Sn6CO2 (P-31m)

This crystal was derived from Ti6CO2 (P-31m; itself a constructed crystal) by replacing Ti by Sn.

r2SCAN: meta-GGA DFT (our DFT code), gave the structure
PBEsol: plane-wave DFT (our DFT code), relaxed for itself
PET-MAD-S 1.6: machine-learned potential, relaxed for itself
r2SCAN+rVV10: meta-GGA DFT (our DFT code), relaxed for itself

Computing times, on virtual CPUs of a shared AMD EPYC server
Method | k-points | One run
r2SCAN (our DFT code) | 7×7×7 | 44 s on 1 CPU
PBEsol (our DFT code) | 7×7×7 | 30 s on 1 CPU
mBEEF (VASP) | 7×7×7 | not given
r2SCAN+rVV10 (our DFT code) | 7×7×7 | 31 s on 1 CPU
HISS (our DFT code) | 7×7×7 | 52 s on 8 CPUs
PET-MAD-S 1.6 | n/a | under 1 s on 1 CPU
One run is the wall time to compute the 9-atom cell from scratch, at fixed geometry with those k-points, plus any analysis of its bands, orbitals and charges, which differs between methods.

A machine-learned potential finds that this structure, once disturbed, distorts and gains at least 267 meV per atom. The formation energy's elemental references include diamond-cubic C. The density of states is a broadened average over interpolated bands, and can be 20% or more from the value at the Fermi level itself.

The crystal is trigonal (P-31m). Its primitive cell in extended XYZ format, in Å:
9
Lattice="6.4573 0 0 -3.2286 5.5922 0 0 0 5.0448" pbc="T T T"
C 0 0 0
O 0 3.728 2.522
O 3.229 1.864 2.522
Sn 2.046 0 1.298
Sn 4.411 0 3.746
Sn -1.023 1.772 1.298
Sn -2.206 3.82 3.746
Sn 2.206 3.82 1.298
Sn 1.023 1.772 3.746

Property | r2SCAN | PBEsol | PET-MAD-S 1.6 | r2SCAN+rVV10
Formation energy (eV/atom) | 0.263 | 0.099 | n/a | 0.204
Volume per atom (Å³) | 20.24 | 19.79 | 19.97 | 19.93
Density of states at E_F (states/eV per atom) | 0.34 | 0.40 | n/a | 0.33
Highest phonon at Γ (cm⁻¹) | n/a | 222 | 258 | n/a

It has no band gap in r2SCAN, and the states at the Fermi level are mainly Sn p and Sn s. It has none in HISS either.

At 0 K, r2SCAN finds a vibration that is very soft or unstable. In r2SCAN it is unstable against its elements.